Relaxed structures: Li2ZnSiS4

In Li2ZnSiS4, every Li atom was replaced by Na, K or Ag. Each began in the structure of Li2ZnSiS4, and the atoms and the lattice relaxed within its symmetry.

Li2ZnSiS4 (I-4), relaxed in r2SCAN (our DFT code):
{"group": "I-4", "cell": {"a": 5.553, "c": 10.044}, "sites": [["Li", "2a", 0, 0, 0], ["Li", "2d", 0, 0.5, 0.75], ["S", "8g", 0.219, 0.2704, 0.3698], ["Si", "2c", 0, 0.5, 0.25], ["Zn", "2b", 0, 0, 0.5]]}

Li2ZnSiS4 (I-4), relaxed in mBEEF (VASP):
{"group": "I-4", "cell": {"a": 5.525, "c": 10.137}, "sites": [["Li", "2a", 0, 0, 0], ["Li", "2d", 0, 0.5, 0.75], ["S", "8g", 0.2205, 0.2723, 0.3685], ["Si", "2c", 0, 0.5, 0.25], ["Zn", "2b", 0, 0, 0.5]]}

Li2ZnSiS4 (I-4), relaxed in optB88-vdW (CP2K):
{"group": "I-4", "cell": {"a": 5.543, "c": 10.134}, "sites": [["Li", "2a", 0, 0, 0], ["Li", "2d", 0, 0.5, 0.75], ["S", "8g", 0.2241, 0.2719, 0.3691], ["Si", "2c", 0, 0.5, 0.25], ["Zn", "2b", 0, 0, 0.5]]}

Na2ZnSiS4 (I-4), relaxed in PBEsol (our DFT code):
{"group": "I-4", "cell": {"a": 6.289, "c": 8.779}, "sites": [["Na", "2a", 0, 0, 0], ["Na", "2d", 0, 0.5, 0.75], ["S", "8g", 0.1789, 0.2706, 0.3754], ["Si", "2c", 0, 0.5, 0.25], ["Zn", "2b", 0, 0, 0.5]]}

Na2ZnSiS4 (I-4), relaxed in mBEEF (VASP):
{"group": "I-4", "cell": {"a": 6.159, "c": 9.435}, "sites": [["Na", "2a", 0, 0, 0], ["Na", "2d", 0, 0.5, 0.75], ["S", "8g", 0.1806, 0.2721, 0.3706], ["Si", "2c", 0, 0.5, 0.25], ["Zn", "2b", 0, 0, 0.5]]}

Na2ZnSiS4 (I-4), relaxed in optB88-vdW (CP2K):
{"group": "I-4", "cell": {"a": 6.329, "c": 8.831}, "sites": [["Na", "2a", 0, 0, 0], ["Na", "2d", 0, 0.5, 0.75], ["S", "8g", 0.1822, 0.2736, 0.3745], ["Si", "2c", 0, 0.5, 0.25], ["Zn", "2b", 0, 0, 0.5]]}

K2ZnSiS4 (I-4), relaxed in PBEsol (our DFT code):
{"group": "I-4", "cell": {"a": 6.847, "c": 8.156}, "sites": [["K", "2a", 0, 0, 0], ["K", "2d", 0, 0.5, 0.75], ["S", "8g", 0.1465, 0.2726, 0.3818], ["Si", "2c", 0, 0.5, 0.25], ["Zn", "2b", 0, 0, 0.5]]}

K2ZnSiS4 (I-4), relaxed in mBEEF (VASP):
{"group": "I-4", "cell": {"a": 6.892, "c": 8.454}, "sites": [["K", "2a", 0, 0, 0], ["K", "2d", 0, 0.5, 0.75], ["S", "8g", 0.1409, 0.2757, 0.3793], ["Si", "2c", 0, 0.5, 0.25], ["Zn", "2b", 0, 0, 0.5]]}

K2ZnSiS4 (I-4), relaxed in optB88-vdW (CP2K):
{"group": "I-4", "cell": {"a": 6.924, "c": 8.105}, "sites": [["K", "2a", 0, 0, 0], ["K", "2d", 0, 0.5, 0.75], ["S", "8g", 0.1487, 0.2759, 0.3823], ["Si", "2c", 0, 0.5, 0.25], ["Zn", "2b", 0, 0, 0.5]]}

Ag2ZnSiS4 (I-4), relaxed in mBEEF (VASP):
{"group": "I-4", "cell": {"a": 5.705, "c": 10.388}, "sites": [["Ag", "2a", 0, 0, 0], ["Ag", "2d", 0, 0.5, 0.75], ["S", "8g", 0.2004, 0.2698, 0.3677], ["Si", "2c", 0, 0.5, 0.25], ["Zn", "2b", 0, 0, 0.5]]}

Ag2ZnSiS4 (I-4), relaxed in optB88-vdW (CP2K):
{"group": "I-4", "cell": {"a": 5.746, "c": 10.297}, "sites": [["Ag", "2a", 0, 0, 0], ["Ag", "2d", 0, 0.5, 0.75], ["S", "8g", 0.203, 0.2684, 0.3684], ["Si", "2c", 0, 0.5, 0.25], ["Zn", "2b", 0, 0, 0.5]]}
